Relaxed structures from a DFT study of these cases:
- bulk tetragonal (P4mm) PbZr0.5Ti0.5O3; ordered alloy, stress-free
- bulk cubic perovskite SrRuO3; stress-free
- a shorted capacitor of tetragonal (P4mm) PbZr0.5Ti0.5O3 (001) between RuO2-ended SrRuO3(001) electrodes; 17 cation planes thick, ending in PbO, ordered alloy, cubic perovskite SrRuO3 strained to fit the film, abrupt single-domain model

They can include metastable forms, forms that only their symmetry keeps from distorting, and reference structures, such as a clean host or a free molecule. Many lattices were held, and may come from another functional. Learned potentials proposed many of the starting structures, and made any amorphous part.

A periodic stack of film and electrode (72 O, 18 Pb, 8 Ru, 6 Sr, 8 Ti and 8 Zr atoms), relaxed in r2SCAN+rVV10 with its third lattice vector free:
120
Lattice="5.6398 0 0 0 5.6398 0 0 0 49.2476" pbc="T T T"
Pb 0 0 0.012
Pb 2.82 2.82 0.012
O 1.361 1.458 1.641
O 4.278 1.458 1.641
O 1.361 4.181 1.641
O 4.278 4.181 1.641
Zr 2.82 0 1.916
Ti 0 2.82 2
O 0 2.82 3.769
O 2.82 0 3.91
Pb 0 0 4.257
Pb 2.82 2.82 4.257
O 1.362 1.458 5.855
O 4.278 1.458 5.855
O 1.362 4.181 5.855
O 4.278 4.181 5.855
Zr 2.82 0 6.139
Ti 0 2.82 6.211
O 0 2.82 7.981
O 2.82 0 8.142
Pb 0 0 8.487
Pb 2.82 2.82 8.487
O 1.362 1.458 10.082
O 4.278 1.458 10.082
O 1.362 4.181 10.082
O 4.278 4.181 10.082
Zr 2.82 0 10.364
Ti 0 2.82 10.44
O 0 2.82 12.209
O 2.82 0 12.37
Pb 0 0 12.714
Pb 2.82 2.82 12.714
O 1.362 1.458 14.309
O 4.278 1.458 14.309
O 1.362 4.181 14.309
O 4.278 4.181 14.309
Zr 2.82 0 14.59
Ti 0 2.82 14.666
O 0 2.82 16.435
O 2.82 0 16.595
Pb 0 0 16.94
Pb 2.82 2.82 16.94
O 1.362 1.458 18.534
O 4.278 1.458 18.534
O 1.362 4.181 18.534
O 4.278 4.181 18.534
Zr 2.82 0 18.815
Ti 0 2.82 18.892
O 0 2.82 20.661
O 2.82 0 20.821
Pb 0 0 21.166
Pb 2.82 2.82 21.166
O 1.362 1.458 22.759
O 4.278 1.458 22.759
O 1.362 4.181 22.759
O 4.278 4.181 22.759
Zr 2.82 0 23.04
Ti 0 2.82 23.117
O 0 2.82 24.886
O 2.82 0 25.045
Pb 0 0 25.391
Pb 2.82 2.82 25.391
O 1.362 1.458 26.984
O 4.278 1.458 26.984
O 1.362 4.181 26.984
O 4.278 4.181 26.984
Zr 2.82 0 27.264
Ti 0 2.82 27.343
O 0 2.82 29.113
O 2.82 0 29.269
Pb 0 0 29.61
Pb 2.82 2.82 29.61
O 1.356 1.464 31.193
O 4.283 1.464 31.193
O 1.356 4.176 31.193
O 4.283 4.176 31.193
Zr 2.82 0 31.48
Ti 0 2.82 31.549
O 0 2.82 33.352
O 2.82 0 33.464
Pb 0 0 33.811
Pb 2.82 2.82 33.811
O 1.41 1.409 35.345
O 4.229 1.409 35.345
O 1.41 4.23 35.345
O 4.229 4.23 35.345
Ru 2.82 0 35.495
Ru 0 2.82 35.472
O 2.82 0 37.434
O 0 2.82 37.408
Sr 0 0 37.546
Sr 2.82 2.82 37.546
O 1.409 1.41 39.316
O 4.23 1.41 39.316
O 1.409 4.229 39.316
O 4.23 4.229 39.316
Ru 2.82 0 39.358
Ru 0 2.82 39.353
Sr 0 0 41.309
O 2.82 0 41.257
O 0 2.82 41.253
Sr 2.82 2.82 41.309
O 1.41 1.41 43.126
O 4.23 1.41 43.126
O 1.41 4.23 43.126
O 4.23 4.23 43.126
Ru 2.82 0 43.172
Ru 0 2.82 43.176
O 2.82 0 45.049
O 0 2.82 45.051
Sr 0 0 45.163
Sr 2.82 2.82 45.163
O 1.411 1.408 46.902
O 4.228 1.408 46.902
O 1.411 4.231 46.902
O 4.228 4.231 46.902
Ru 2.82 0 47.02
Ru 0 2.82 47.024
O 2.82 0 48.925
O 0 2.82 48.868
